Relaxed structures from a DFT study of the coincidence interface of B20 CoSi(001) with N-terminated TiN(111)

They can include metastable forms and reference structures, such as a clean host or a free molecule. Learned potentials proposed many of the starting structures, and made any amorphous part.

A slab (Co72N60Si72Ti45, net moment 1.9 μB), relaxed in r2SCAN with the first 54 atoms held:
249
Lattice="8.7644 0 0 -4.3822 13.1466 0 0 0 33.8956" pbc="T T F"
Ti 0.09 1.75 12.594
Ti 5.977 6.956 12.599
Ti 0.124 12.297 12.627
Ti 6.015 1.684 12.721
Ti 1.597 4.384 12.735
Ti 4.493 4.379 12.675
Ti 3.064 6.923 12.729
Ti 3.074 1.722 12.762
Ti -1.37 4.309 12.76
Ti 0.034 7.047 12.753
Ti 1.582 9.596 12.762
Ti 4.477 9.56 12.769
Ti -1.312 9.662 12.844
Ti -2.784 12.291 12.771
Ti 3.059 12.15 12.889
N 5.948 5.239 13.643
N 3.077 0.031 13.71
N 1.532 2.603 13.671
N 4.574 2.638 13.742
N 7.462 2.602 13.745
N 3.011 5.203 13.74
N 0.084 5.272 13.714
N 1.576 13.132 13.66
N 0.142 0.105 13.816
N 4.559 7.703 13.766
N -1.406 7.953 13.794
N 0.186 10.664 13.806
N 1.567 7.877 13.913
N 3.033 10.432 13.88
N -2.846 10.471 13.94
Co 2.188 0.262 15.34
Si 5.327 7.133 15.331
Co -2.133 9.058 15.349
Co 2.132 9.245 15.341
Co 6.234 0.248 15.446
Si 5.294 2.733 15.354
Si 1.304 2.799 15.379
Si 0.887 11.247 15.377
Si -0.209 4.94 15.458
Co 2.172 4.979 15.48
Co 6.237 5.01 15.469
Si 1.281 7.085 15.508
Si -3.098 11.272 15.511
Si 8.546 0.301 15.596
Co 7.627 2.656 15.736
Co 3.392 11.308 16.24
Si 4.17 0.264 16.319
Si 4.188 4.735 16.359
Co -0.956 6.961 16.402
Si -0.113 9.065 16.35
Si 4.215 9.076 16.368
Co 3.294 2.582 16.489
Co 3.347 6.999 16.553
Co -1.056 11.274 16.554
N 1.581 2.656 6.741
N 4.501 2.656 6.74
N 7.425 2.656 6.736
N 0.123 5.299 6.75
N 3.039 5.298 6.748
N 5.963 5.301 6.739
N 0.122 0.016 6.767
N 3.041 0.021 6.765
N 5.964 0.02 6.761
N -1.339 7.93 6.767
N 1.583 7.925 6.776
N 4.499 7.929 6.772
N -2.802 10.545 6.786
N 0.122 10.545 6.78
N 3.043 10.542 6.788
Ti 1.578 0.941 7.512
Ti 4.504 0.938 7.508
Ti 7.427 0.94 7.509
Ti 0.121 3.575 7.496
Ti 3.042 3.577 7.5
Ti 5.962 3.577 7.489
Ti -1.34 6.206 7.515
Ti 1.58 6.204 7.53
Ti 4.502 6.202 7.515
Ti -2.804 8.824 7.547
Ti 0.122 8.825 7.545
Ti -1.34 11.45 7.542
Ti 1.583 11.454 7.546
Ti 3.041 8.826 7.559
Ti 4.502 11.449 7.559
N -1.343 4.37 9.035
N 1.582 4.368 9.048
N 4.5 4.378 9.038
N 0.121 1.742 9.052
N 3.042 1.742 9.057
N 5.964 1.738 9.05
N 0.118 7.012 9.073
N 3.033 7.009 9.073
N 5.969 7.014 9.056
N -1.337 9.637 9.094
N 1.576 9.63 9.104
N 4.504 9.637 9.094
N 0.123 12.249 9.078
N 3.046 12.25 9.079
N -2.803 12.253 9.09
Ti 1.576 2.634 10.149
Ti 7.418 2.663 10.119
Ti 4.503 2.633 10.172
Ti 0.118 5.288 10.21
Ti 3.037 5.272 10.164
Ti 5.959 5.29 10.154
Ti -1.338 7.913 10.19
Ti 1.583 7.892 10.243
Ti 4.483 7.898 10.222
Ti 0.126 10.516 10.207
Ti -4.269 13.116 10.221
Ti -1.356 13.144 10.171
Ti 1.609 13.138 10.182
Ti -2.808 10.492 10.256
Ti 3.051 10.492 10.259
N 1.591 0.862 11.423
N 4.504 0.897 11.402
N 7.427 0.863 11.392
N 0.106 3.501 11.378
N 3.038 3.495 11.405
N 5.969 3.493 11.375
N -1.326 6.142 11.397
N 1.558 6.13 11.439
N 4.487 6.106 11.399
N 1.607 11.382 11.446
N 3.035 8.727 11.494
N -2.799 8.776 11.459
N 0.109 8.779 11.482
N -1.352 11.395 11.452
N 4.499 11.369 11.508
Co 1.008 1.594 17.312
Co 5.558 1.697 17.515
Si 6.506 3.892 17.539
Si 1.96 3.913 17.645
Co 1.144 6.014 17.644
Co -3.235 10.38 17.63
Co 1.186 10.422 17.648
Si 2.046 12.641 17.617
Si -2.401 12.691 17.641
Co 5.551 6.049 17.695
Si -2.33 8.253 17.682
Si 2.023 8.308 17.725
Si 7.749 1.695 18.296
Si 3.408 1.666 18.492
Si -0.956 6.025 18.468
Si 3.385 10.484 18.49
Co 4.274 12.584 18.543
Co -0.115 3.781 18.584
Co 4.328 3.82 18.563
Si 3.412 6.057 18.567
Co -0.088 8.19 18.588
Co 4.299 8.219 18.604
Si -0.956 10.437 18.577
Co -0.092 12.606 18.568
Co 2.059 0.376 19.801
Co 6.479 0.38 19.777
Si 1.198 2.48 19.844
Si 5.617 2.482 19.827
Co 2.075 4.723 19.822
Co 6.478 4.723 19.791
Co -2.3 9.123 19.847
Si 1.215 6.872 19.9
Si 5.61 6.879 19.903
Co 2.081 9.14 19.858
Si -3.174 11.276 19.882
Si 1.219 11.287 19.883
Si 4.222 0.321 20.686
Si 8.595 0.329 20.666
Co 3.342 2.544 20.715
Co 7.721 2.558 20.723
Si -0.154 4.686 20.697
Si 4.228 4.68 20.7
Si -0.158 9.07 20.723
Si 4.22 9.086 20.719
Co 3.353 11.328 20.744
Co -1.026 6.918 20.755
Co 3.352 6.928 20.764
Co -1.029 11.324 20.758
Co 1.157 1.633 22.012
Co 5.549 1.632 22
Co 1.161 6.007 22.034
Co 5.545 6.001 22.024
Co -3.223 10.403 22.028
Co 1.158 10.407 22.028
Si 2.031 3.863 22.068
Si 6.419 3.864 22.075
Si -2.346 8.254 22.084
Si 2.034 8.257 22.086
Si -2.355 12.645 22.067
Si 2.036 12.65 22.061
Si 3.405 1.682 22.871
Si 7.786 1.681 22.873
Co -0.109 3.821 22.94
Co 4.273 3.82 22.934
Si -0.976 6.059 22.891
Si 3.407 6.059 22.893
Co -0.108 8.208 22.95
Co 4.274 8.209 22.948
Si -0.98 10.451 22.893
Si 3.403 10.453 22.888
Co -0.107 12.595 22.933
Co 4.273 12.597 22.933
Co 2.093 0.374 24.21
Co 6.475 0.373 24.212
Co 2.094 4.748 24.216
Co 6.475 4.75 24.217
Co -2.289 9.136 24.223
Co 2.093 9.139 24.221
Si 1.202 2.507 24.282
Si 5.584 2.506 24.279
Si 1.204 6.89 24.291
Si 5.586 6.89 24.29
Si -3.181 11.278 24.287
Si 1.202 11.28 24.287
Si 4.218 0.308 25.096
Si 8.599 0.308 25.096
Co 3.338 2.533 25.104
Co 7.718 2.534 25.105
Si -0.163 4.686 25.101
Si 4.22 4.686 25.099
Co -1.045 6.915 25.113
Co 3.338 6.915 25.112
Si -0.164 9.072 25.106
Si 4.218 9.072 25.104
Co -1.046 11.302 25.11
Co 3.337 11.302 25.11
Co 1.196 1.602 26.384
Co 5.578 1.603 26.383
Co 1.197 5.982 26.39
Co 5.579 5.983 26.389
Co -3.187 10.369 26.389
Co 1.196 10.369 26.389
Si 2.069 3.836 26.65
Si 6.451 3.836 26.649
Si 2.067 12.605 26.649
Si -2.315 8.221 26.652
Si 2.067 8.221 26.653
Si -2.315 12.604 26.652
Co -0.126 3.776 27.225
Co 4.257 3.776 27.224
Co -0.127 8.16 27.229
Co 4.255 8.16 27.228
Co -0.126 12.545 27.224
Co 4.255 12.544 27.224
Si 3.436 1.605 27.267
Si 7.818 1.605 27.268
Si -0.946 5.984 27.274
Si 3.437 5.984 27.273
Si -0.946 10.371 27.273
Si 3.436 10.37 27.272

A slab (Co72N60Si72Ti45), relaxed in r2SCAN with the first 54 atoms held:
249
Lattice="8.7644 0 0 -4.3822 13.1466 0 0 0 34.5523" pbc="T T F"
Ti 0.09 1.75 15.21
Ti 5.977 6.956 15.216
Ti 0.124 12.297 15.243
Ti 6.015 1.684 15.338
Ti 4.493 4.379 15.292
Ti 3.064 6.923 15.346
Ti 3.074 1.722 15.378
Ti -1.37 4.309 15.377
Ti 1.597 4.384 15.352
Ti 0.034 7.047 15.37
Ti 1.582 9.596 15.379
Ti 4.477 9.56 15.385
Ti -2.784 12.291 15.388
Ti -1.312 9.662 15.46
Ti 3.059 12.15 15.505
N 3.077 0.031 16.327
N 1.532 2.603 16.288
N 5.948 5.239 16.26
N 0.084 5.272 16.331
N 1.576 13.132 16.277
N 0.142 0.105 16.432
N 4.574 2.638 16.359
N 7.462 2.602 16.362
N 3.011 5.203 16.357
N 4.559 7.703 16.383
N -1.406 7.953 16.41
N 0.186 10.664 16.423
N 1.567 7.877 16.529
N 3.033 10.432 16.497
N -2.846 10.471 16.556
Si 5.327 7.133 17.947
Co 2.188 0.262 17.956
Si 5.294 2.733 17.971
Si 1.304 2.799 17.995
Co -2.133 9.058 17.965
Co 2.132 9.245 17.958
Si 0.887 11.247 17.994
Co 6.234 0.248 18.063
Si -0.209 4.94 18.075
Co 2.172 4.979 18.097
Co 6.237 5.01 18.086
Si 1.281 7.085 18.125
Si -3.098 11.272 18.128
Si 8.546 0.301 18.213
Co 7.627 2.656 18.353
Si 4.17 0.264 18.936
Co 3.392 11.308 18.857
Si 4.188 4.735 18.976
Co -0.956 6.961 19.019
Si -0.113 9.065 18.967
Si 4.215 9.076 18.985
Co 3.294 2.582 19.106
Co 3.347 6.999 19.17
Co -1.056 11.274 19.171
Si 0.922 3.775 6.236
Co 0.022 1.724 6.385
Co 4.576 10.637 6.449
Co 5.115 6.393 6.519
Si 5.666 8.672 6.522
Si 4.534 4.25 6.599
Si -3.508 12.795 6.74
Co 0.751 5.764 7.422
Si 1.96 1.812 7.488
Si 6.854 1.996 7.542
Co 4.534 2.146 7.486
Si 3.076 6.112 7.474
Co -1.255 7.727 7.505
Si 1.102 8.113 7.634
Si 2.665 10.443 7.623
Co 0.208 10.475 7.581
Si -2.254 10.774 7.626
Si 0.975 12.898 7.572
Co -1.324 12.966 7.563
Si 6.75 5.509 7.657
Co 3.783 8.258 7.664
Co 2.637 3.933 7.785
Co 3.295 12.933 7.864
Co -0.484 3.82 7.959
N 1.623 2.564 9.151
N 7.391 2.597 9.193
N 0.123 5.216 9.175
N 3.054 5.289 9.171
N 1.625 13.022 9.247
N 4.533 2.629 9.254
N 6.014 5.276 9.271
N -1.361 7.896 9.322
N 1.561 7.932 9.336
N 4.46 7.913 9.313
N -2.783 10.522 9.301
N 3 10.488 9.344
N -4.279 13.101 9.333
N 0.148 10.516 9.38
N -1.365 13.088 9.378
Ti 4.487 0.919 10.212
Ti 1.56 0.865 10.296
Ti 7.422 0.877 10.299
Ti 0.145 3.484 10.337
Ti 3.078 3.496 10.312
Ti 5.938 3.531 10.318
Ti 1.531 6.119 10.268
Ti -1.321 6.204 10.341
Ti 4.516 6.188 10.271
Ti -2.802 8.771 10.311
Ti 0.081 8.808 10.331
Ti 4.504 11.416 10.322
Ti 3.043 8.751 10.396
Ti -1.319 11.416 10.364
Ti 1.56 11.349 10.469
N 0.12 1.737 11.596
N 3.059 1.746 11.581
N 5.969 1.736 11.584
N -1.319 4.362 11.581
N 1.586 4.363 11.566
N 4.507 4.389 11.57
N 0.125 6.992 11.626
N 3.023 6.989 11.603
N 5.952 7.012 11.601
N 4.501 9.639 11.647
N -2.815 12.25 11.647
N 3.054 12.25 11.64
N -1.351 9.642 11.655
N 1.569 9.622 11.689
N 0.123 12.26 11.656
Ti 3.043 0.005 12.807
Ti 5.983 0.005 12.821
Ti 1.595 2.614 12.795
Ti 4.52 2.604 12.807
Ti 7.428 2.644 12.786
Ti 0.123 5.24 12.837
Ti 3.046 5.254 12.774
Ti 5.98 5.258 12.785
Ti -1.332 7.901 12.832
Ti 1.577 7.877 12.856
Ti 4.495 7.878 12.851
Ti -2.807 10.483 12.886
Ti 0.106 10.483 12.892
Ti 3.057 10.496 12.913
Ti -4.273 13.113 12.861
N 1.596 0.864 14.044
N 4.5 0.901 14.028
N 7.427 0.866 14.016
N 0.114 3.504 13.997
N 3.038 3.496 14.016
N 5.969 3.493 13.998
N -1.322 6.13 14.021
N 4.486 6.103 14.016
N 1.566 6.125 14.054
N 3.037 8.72 14.113
N -2.797 8.774 14.08
N 0.108 8.774 14.115
N -1.36 11.392 14.079
N 1.61 11.381 14.074
N 4.5 11.373 14.13
Co 1.018 1.584 19.912
Co 5.567 1.691 20.126
Si 6.501 3.896 20.161
Co -3.209 10.361 20.24
Si 2.062 12.638 20.227
Si 1.974 3.916 20.263
Co 1.155 6.016 20.251
Co 5.562 6.058 20.294
Si -2.33 8.244 20.291
Si 2.027 8.306 20.337
Co 1.197 10.424 20.251
Si -2.397 12.689 20.252
Si 7.761 1.691 20.905
Si 3.416 1.669 21.104
Si -0.953 6.019 21.078
Si 3.403 10.488 21.085
Co 4.281 12.599 21.143
Co -0.103 3.775 21.167
Co 4.326 3.818 21.167
Si 3.423 6.054 21.177
Co -0.083 8.192 21.192
Co 4.305 8.224 21.214
Si -0.949 10.429 21.187
Co -0.084 12.602 21.171
Co 2.071 0.375 22.408
Co 6.477 0.382 22.382
Si 5.625 2.491 22.439
Co 2.083 4.722 22.435
Co 6.486 4.72 22.412
Si 1.201 2.482 22.453
Si 1.223 6.871 22.505
Si 5.619 6.868 22.505
Co -2.295 9.119 22.459
Co 2.091 9.142 22.463
Si -3.169 11.274 22.48
Si 1.226 11.284 22.491
Si 4.226 0.32 23.287
Si 8.599 0.328 23.261
Co 3.35 2.537 23.32
Co 7.736 2.535 23.325
Si -0.152 4.679 23.287
Si 4.24 4.679 23.297
Si -0.152 9.068 23.324
Si 4.224 9.087 23.321
Co 3.363 11.323 23.341
Co -1.016 6.916 23.354
Co 3.36 6.925 23.366
Co -1.024 11.316 23.358
Co 1.159 1.628 24.615
Co 5.546 1.631 24.604
Co 1.158 6.005 24.637
Co 5.544 6.004 24.634
Co -3.223 10.402 24.632
Co 1.161 10.405 24.632
Si 2.04 3.855 24.68
Si 6.429 3.858 24.676
Si -2.339 8.244 24.699
Si 2.041 8.248 24.703
Si -2.346 12.636 24.679
Si 2.044 12.641 24.672
Si 3.41 1.686 25.485
Si 7.79 1.686 25.483
Co -0.094 3.835 25.502
Co 4.289 3.834 25.498
Si -0.973 6.065 25.504
Si 3.411 6.065 25.506
Co -0.095 8.222 25.52
Co 4.289 8.225 25.517
Si -0.975 10.454 25.507
Si 3.406 10.459 25.501
Co -0.092 12.61 25.498
Co 4.286 12.611 25.495
Co 2.044 0.372 26.785
Co 6.426 0.373 26.783
Co 2.046 4.745 26.789
Co 6.428 4.745 26.789
Co -2.337 9.135 26.802
Co 2.045 9.137 26.803
Si 1.202 2.519 27.011
Si 5.585 2.52 27.008
Si 1.206 6.901 27.023
Si 5.588 6.9 27.02
Si -3.18 11.292 27.014
Si 1.202 11.293 27.016
Si 4.198 0.403 27.624
Si 8.579 0.403 27.622
Co 3.391 2.581 27.576
Co 7.772 2.581 27.577
Si -0.183 4.777 27.629
Si 4.201 4.776 27.628
Co -0.989 6.961 27.593
Co 3.394 6.963 27.591
Si -0.184 9.168 27.641
Si 4.198 9.17 27.637
Co -0.992 11.354 27.587
Co 3.391 11.355 27.585

A slab (Co72N60Si72Ti45, net moment 1.5 μB), relaxed in r2SCAN with the first 54 atoms held:
249
Lattice="8.7644 0 0 -4.3822 13.1466 0 0 0 34.5523" pbc="T T F"
Ti 0.09 1.75 15.21
Ti 5.977 6.956 15.216
Ti 0.124 12.297 15.243
Ti 6.015 1.684 15.338
Ti 4.493 4.379 15.292
Ti 3.064 6.923 15.346
Ti 3.074 1.722 15.378
Ti -1.37 4.309 15.377
Ti 1.597 4.384 15.352
Ti 0.034 7.047 15.37
Ti 1.582 9.596 15.379
Ti 4.477 9.56 15.385
Ti -2.784 12.291 15.388
Ti -1.312 9.662 15.46
Ti 3.059 12.15 15.505
N 3.077 0.031 16.327
N 1.532 2.603 16.288
N 5.948 5.239 16.26
N 0.084 5.272 16.331
N 1.576 13.132 16.277
N 0.142 0.105 16.432
N 4.574 2.638 16.359
N 7.462 2.602 16.362
N 3.011 5.203 16.357
N 4.559 7.703 16.383
N -1.406 7.953 16.41
N 0.186 10.664 16.423
N 1.567 7.877 16.529
N 3.033 10.432 16.497
N -2.846 10.471 16.556
Si 5.327 7.133 17.947
Co 2.188 0.262 17.956
Si 5.294 2.733 17.971
Si 1.304 2.799 17.995
Co -2.133 9.058 17.965
Co 2.132 9.245 17.958
Si 0.887 11.247 17.994
Co 6.234 0.248 18.063
Si -0.209 4.94 18.075
Co 2.172 4.979 18.097
Co 6.237 5.01 18.086
Si 1.281 7.085 18.125
Si -3.098 11.272 18.128
Si 8.546 0.301 18.213
Co 7.627 2.656 18.353
Si 4.17 0.264 18.936
Co 3.392 11.308 18.857
Si 4.188 4.735 18.976
Co -0.956 6.961 19.019
Si -0.113 9.065 18.967
Si 4.215 9.076 18.985
Co 3.294 2.582 19.106
Co 3.347 6.999 19.17
Co -1.056 11.274 19.171
Si 0.964 3.722 6.132
Co -0.053 1.725 6.326
Si 5.809 8.745 6.31
Co 5.256 6.413 6.428
Co 4.541 10.615 6.414
Si 4.605 4.251 6.522
Si -3.508 12.812 6.656
Co 0.694 5.781 7.261
Co 4.533 2.174 7.431
Si 3.085 6.111 7.434
Co -1.191 7.7 7.446
Si 1.952 1.785 7.471
Si 6.809 2.161 7.522
Co 3.93 8.208 7.52
Co 0.222 10.468 7.528
Co -1.327 12.943 7.509
Si 1.314 8.073 7.62
Si 2.691 10.202 7.603
Si -2.273 10.801 7.612
Si 0.947 13.101 7.581
Co 2.664 3.935 7.718
Si 6.806 5.382 7.651
Co -0.382 3.773 7.941
Co 3.274 12.592 7.886
N 1.604 2.563 9.115
N 3.042 5.308 9.134
N 7.379 2.579 9.184
N 0.126 5.195 9.216
N 6.022 5.259 9.247
N 1.615 13.057 9.237
N 4.512 2.631 9.278
N -1.335 7.903 9.342
N 4.483 7.92 9.303
N -2.776 10.523 9.286
N 2.996 10.535 9.309
N -4.276 13.094 9.341
N 1.542 7.908 9.364
N 0.149 10.498 9.42
N -1.346 13.081 9.389
Ti 4.47 0.934 10.237
Ti 1.558 0.857 10.277
Ti 7.427 0.864 10.318
Ti 3.066 3.496 10.298
Ti 5.932 3.523 10.339
Ti 1.527 6.111 10.284
Ti -1.318 6.196 10.326
Ti 4.523 6.182 10.255
Ti 3.066 8.747 10.342
Ti -2.798 8.766 10.309
Ti 4.505 11.404 10.342
Ti 0.13 3.485 10.358
Ti 0.089 8.804 10.361
Ti -1.328 11.422 10.389
Ti 1.546 11.359 10.453
N 0.121 1.726 11.591
N 3.051 1.748 11.576
N 5.966 1.734 11.586
N -1.326 4.36 11.583
N 1.584 4.361 11.566
N 4.498 4.394 11.56
N 0.123 6.987 11.63
N 3.03 6.996 11.59
N 5.955 7.007 11.591
N 4.501 9.636 11.632
N -2.814 12.248 11.645
N 3.047 12.244 11.633
N -1.352 9.639 11.658
N 1.578 9.622 11.685
N 0.123 12.26 11.659
Ti 3.041 0.008 12.812
Ti 5.984 0.009 12.819
Ti 1.591 2.612 12.792
Ti 4.517 2.612 12.805
Ti 7.425 2.635 12.792
Ti 0.119 5.23 12.838
Ti 3.046 5.248 12.775
Ti 5.978 5.253 12.78
Ti -1.337 7.897 12.837
Ti 4.49 7.882 12.841
Ti 1.585 7.875 12.861
Ti -2.806 10.476 12.896
Ti 0.106 10.486 12.903
Ti 3.057 10.492 12.905
Ti -4.269 13.112 12.857
N 1.596 0.864 14.049
N 4.501 0.902 14.031
N 7.427 0.864 14.019
N 0.114 3.5 14.003
N 3.036 3.496 14.017
N 5.969 3.495 13.999
N -1.324 6.126 14.022
N 4.487 6.101 14.013
N 1.569 6.125 14.052
N 3.037 8.72 14.114
N -2.799 8.771 14.084
N 0.11 8.772 14.114
N -1.361 11.392 14.08
N 1.611 11.381 14.072
N 4.499 11.373 14.132
Co 1.009 1.593 19.919
Co 5.552 1.692 20.141
Si 6.511 3.892 20.158
Co -3.235 10.383 20.249
Si 2.047 12.638 20.229
Si 1.957 3.913 20.261
Co 1.152 6.016 20.26
Co 5.553 6.046 20.313
Si -2.331 8.255 20.299
Si 2.026 8.306 20.344
Co 1.186 10.42 20.263
Si -2.405 12.689 20.259
Si 7.753 1.694 20.898
Si 3.4 1.664 21.108
Si -0.952 6.021 21.086
Si 3.385 10.483 21.107
Co -0.108 3.774 21.201
Co 4.324 3.82 21.177
Si 3.414 6.06 21.186
Co -0.085 8.187 21.203
Co 4.302 8.218 21.222
Si -0.959 10.433 21.194
Co -0.081 12.6 21.188
Co 4.273 12.583 21.164
Co 2.065 0.373 22.421
Co 6.483 0.396 22.387
Si 5.612 2.491 22.445
Co 2.087 4.722 22.445
Co 6.477 4.724 22.406
Si 1.2 2.475 22.463
Si 1.22 6.869 22.518
Si 5.612 6.876 22.525
Co -2.295 9.124 22.471
Co 2.089 9.141 22.479
Si -3.173 11.274 22.504
Si 1.217 11.277 22.506
Si 4.215 0.317 23.3
Si 8.6 0.323 23.284
Co 3.346 2.539 23.336
Si -0.156 4.682 23.305
Si 4.233 4.681 23.315
Si -0.156 9.065 23.337
Si 4.223 9.083 23.335
Co 7.709 2.54 23.353
Co -1.021 6.914 23.374
Co 3.355 6.925 23.389
Co -1.029 11.313 23.383
Co 3.347 11.323 23.37
Co 1.157 1.62 24.631
Co 5.551 1.611 24.608
Si 2.046 3.854 24.704
Si 6.43 3.86 24.712
Co 1.157 5.994 24.653
Co 5.54 5.993 24.652
Si -2.333 8.239 24.725
Si 2.048 8.243 24.729
Co -3.226 10.388 24.653
Co 1.16 10.388 24.651
Si -2.34 12.634 24.707
Si 2.05 12.634 24.708
Si 3.414 1.681 25.512
Si 7.801 1.679 25.517
Co -0.087 3.831 25.528
Co 4.296 3.824 25.528
Si -0.968 6.062 25.531
Si 3.417 6.06 25.535
Co -0.087 8.22 25.549
Co 4.296 8.223 25.548
Si -0.969 10.451 25.537
Si 3.413 10.45 25.535
Co -0.084 12.61 25.527
Co 4.294 12.605 25.528
Co 2.051 0.389 26.809
Co 6.434 0.393 26.807
Co 2.054 4.762 26.81
Co 6.437 4.764 26.815
Co -2.328 9.153 26.823
Co 2.052 9.154 26.825
Si 1.18 2.531 27.07
Si 5.562 2.535 27.083
Si 1.184 6.911 27.082
Si 5.567 6.911 27.079
Si -3.202 11.303 27.081
Si 1.18 11.305 27.081
Co 3.373 2.59 27.643
Co 7.757 2.591 27.646
Si 4.194 0.388 27.693
Si 8.576 0.386 27.694
Si -0.185 4.763 27.696
Si 4.197 4.759 27.696
Co -1.004 6.974 27.658
Co 3.378 6.972 27.657
Si -0.188 9.153 27.709
Si 4.195 9.152 27.708
Co -1.007 11.364 27.653
Co 3.374 11.363 27.654
